Relaxed structures: Pm-3m TmMg(111) on Fm-3m CdF2(111)

4 cells of TmMg(111) on 7 of CdF2(111), with [1-10] along [2-31]; the film is strained by −4.8% and −4.8% in the plane and +1.6% along its normal. The learned potential PET-MAD placed the film on the substrate, for up to three pairs of terminations. DFT then relaxed up to 6 Å on each side of the interface, with the rest of the substrate held and the rest of the film rigid, and the same atoms of each slab alone.

The interface (42 Cd, 84 F, 24 Mg and 24 Tm atoms), relaxed in r2SCAN+rVV10:
174
Lattice="-1.9016 9.8809 0 -7.6063 -6.5872 0 0 0 44.8" pbc="T T F"
F -7.605 -6.583 6.637
F -5.703 -3.29 6.637
F -7.605 0.004 6.637
F -3.802 0.004 6.637
F -5.703 3.297 6.637
F -1.9 3.297 6.637
F -3.802 6.591 6.637
Cd -7.603 -2.193 7.415
Cd -3.8 -2.193 7.415
Cd -5.701 1.1 7.415
Cd -1.898 1.1 7.415
Cd -7.603 4.394 7.415
Cd -3.8 4.394 7.415
Cd -1.898 7.687 7.415
F -7.604 -4.39 8.211
F -5.703 -1.096 8.211
F -1.899 -1.096 8.211
F -7.604 2.197 8.211
F -3.801 2.197 8.211
F -5.703 5.491 8.211
F -1.899 5.491 8.211
F -7.605 -2.195 9.755
F -3.802 -2.195 9.755
F -5.704 1.099 9.755
F -1.901 1.099 9.755
F -7.605 4.393 9.755
F -3.802 4.393 9.755
F -1.901 7.686 9.755
Cd -7.606 -4.391 10.517
Cd -5.704 -1.098 10.517
Cd -1.901 -1.098 10.517
Cd -7.606 2.196 10.517
Cd -3.803 2.196 10.517
Cd -5.704 5.49 10.517
Cd -1.901 5.489 10.517
F -5.705 -3.294 11.3
F -7.607 0 11.3
F -3.804 0 11.3
F 0 0 11.3
F -5.705 3.293 11.3
F -1.902 3.293 11.3
F -3.804 6.587 11.3
F -7.606 -4.391 12.839
F -5.705 -1.098 12.839
F -1.902 -1.098 12.839
F -7.606 2.196 12.839
F -3.803 2.196 12.839
F -5.705 5.489 12.839
F -1.902 5.489 12.839
Cd -5.705 -3.294 13.615
Cd -7.606 0 13.615
Cd -3.803 0 13.615
Cd 0 0 13.615
Cd -5.705 3.294 13.615
Cd -1.902 3.294 13.615
Cd -3.803 6.587 13.615
F -7.606 -2.196 14.392
F -3.803 -2.196 14.392
F -5.705 1.098 14.392
F -1.902 1.098 14.392
F -7.606 4.392 14.392
F -3.803 4.391 14.392
F -1.902 7.685 14.392
F -5.705 -3.294 15.944
F -7.606 0 15.944
F -3.803 0 15.944
F 0 0 15.944
F -5.705 3.294 15.944
F -1.902 3.294 15.944
F -3.803 6.587 15.944
Cd -7.606 -2.196 16.721
Cd -3.803 -2.196 16.721
Cd -5.705 1.098 16.721
Cd -1.902 1.098 16.721
Cd -7.606 4.392 16.721
Cd -3.803 4.391 16.721
Cd -1.902 7.685 16.721
F -7.606 -4.391 17.497
F -5.705 -1.098 17.497
F -1.902 -1.098 17.497
F -7.606 2.196 17.497
F -3.803 2.196 17.497
F -5.705 5.489 17.497
F -1.902 5.489 17.497
F -7.669 -2.216 19.036
F -5.686 1.09 18.997
F -1.952 7.652 19.032
F -3.769 -2.196 19.096
F -1.93 1.037 19.135
F -7.581 4.407 19.091
F -3.877 4.398 19.101
Cd -7.594 -4.409 19.794
Cd -5.73 -1.062 19.751
Cd -7.586 2.092 19.756
Cd -3.803 2.163 19.82
Cd -5.742 5.519 19.832
Cd -1.98 5.501 19.776
Cd -1.941 -1.142 19.874
F -9.422 3.179 20.504
F -7.625 -0.051 20.594
F -1.934 3.28 20.644
F -5.788 -3.098 20.663
F -5.752 3.118 20.677
F -4.026 0.029 20.796
F -3.698 6.593 20.849
F -5.82 5.433 22.03
F -7.332 -4.598 22.127
Cd -7.876 -2.125 22.118
F -2.068 -0.872 22.202
Cd -0.161 -0.015 22.697
F -5.898 1.062 22.68
F -8.986 1.209 22.747
Cd -5.015 3.383 22.826
Cd -4.437 -0.773 23.083
Cd -3.993 6.815 23.265
Cd -5.442 -3.64 23.414
Mg -7.4 1.172 23.76
Cd -2.549 4.073 23.835
F -7.857 3.061 24.247
F -3.588 1.269 24.581
F -7.953 -0.393 24.781
F -0.679 0.796 24.832
Mg -7.408 -2.347 24.945
F -6.321 1.332 25.442
Mg -2.358 0.171 25.561
Tm -6.468 -5.575 25.947
Tm -4.102 -2.425 25.905
Tm -4.613 2.452 26.02
Mg -3.382 5.714 25.963
F -8.501 2.095 26.74
F -2.548 1.871 26.777
Tm -7.888 -0.062 26.905
F -6.489 3.493 26.862
F -5.306 -3.965 26.959
Mg -1.562 3.553 27.302
Mg -2.837 8.286 27.627
Mg -5.056 -0.136 28.005
Mg -5.701 5.024 28
Tm -6.385 -2.815 28.633
Tm -2.27 0.885 28.845
Tm -7.23 2.39 28.887
Tm -3.031 5.616 29.039
Mg -3.362 -2.08 29.738
Mg -4.3 2.894 29.932
Mg -7.093 -5.385 30.039
Mg -7.908 -0.415 30.088
Tm -5.193 0.13 31.059
Tm -1.39 3.424 31.059
Tm -6.144 5.07 31.059
Tm -2.341 8.364 31.059
Mg -6.144 -2.615 32.155
Mg -2.341 0.679 32.155
Mg -7.095 2.326 32.155
Mg -3.292 5.619 32.155
Tm -7.094 -5.36 33.259
Tm -3.291 -2.066 33.259
Tm -8.045 -0.419 33.259
Tm -4.242 2.874 33.259
Mg -5.192 0.131 34.463
Mg -1.389 3.424 34.463
Mg -6.143 5.071 34.463
Mg -2.34 8.365 34.463
Tm -6.148 -2.617 35.586
Tm -2.345 0.677 35.586
Tm -7.099 2.323 35.586
Tm -3.296 5.617 35.586
Mg -7.097 -5.36 36.542
Mg -3.294 -2.066 36.542
Mg -8.048 -0.42 36.542
Mg -4.245 2.874 36.542
Tm -5.198 0.128 37.796
Tm -1.395 3.422 37.796
Tm -6.149 5.069 37.796
Tm -2.346 8.363 37.796

The strained slab of Pm-3m TmMg(111) alone (24 Mg and 24 Tm atoms), relaxed in r2SCAN+rVV10:
48
Lattice="-1.9016 9.8809 0 -7.6063 -6.5872 0 0 0 26.88" pbc="T T F"
Mg -5.962 -0.188 7.051
Mg -7.124 -2.908 7.809
Mg -3.102 0.559 7.787
Mg -4.09 5.336 7.912
Tm -7.645 -5.939 8.915
Tm -4.189 -2.236 8.874
Tm -8.706 -0.258 8.872
Tm -5.482 2.503 8.863
Mg -2.228 3.154 9.204
Mg -6.913 4.956 10.053
Mg -3.319 8.059 10.07
Mg -5.975 -0.205 10.204
Tm -7.197 -2.92 10.963
Tm -3.108 0.611 10.96
Tm -3.975 5.2 10.959
Tm -7.942 2.087 11.166
Mg -4.138 -2.324 12.04
Mg -0.325 0.937 12.247
Mg -5.116 2.588 12.22
Mg -1.259 5.941 12.205
Tm -6.04 -0.138 13.264
Tm -2.237 3.155 13.264
Tm -6.991 4.802 13.264
Tm -3.187 8.096 13.264
Mg -6.991 -2.883 14.36
Mg -3.187 0.411 14.36
Mg -7.941 2.057 14.36
Mg -4.138 5.351 14.36
Tm -4.138 -2.334 15.464
Tm -0.335 0.959 15.464
Tm -5.089 2.606 15.464
Tm -1.285 5.9 15.464
Mg -6.039 -0.137 16.668
Mg -2.236 3.156 16.668
Mg -6.99 4.803 16.668
Mg -3.186 8.097 16.668
Tm -6.995 -2.885 17.79
Tm -3.192 0.408 17.79
Tm -7.946 2.055 17.79
Tm -4.143 5.349 17.79
Mg -4.14 -2.335 18.747
Mg -0.337 0.959 18.747
Mg -5.091 2.606 18.747
Mg -1.288 5.899 18.747
Tm -6.045 -0.14 20
Tm -2.242 3.154 20
Tm -6.996 4.801 20
Tm -3.193 8.094 20
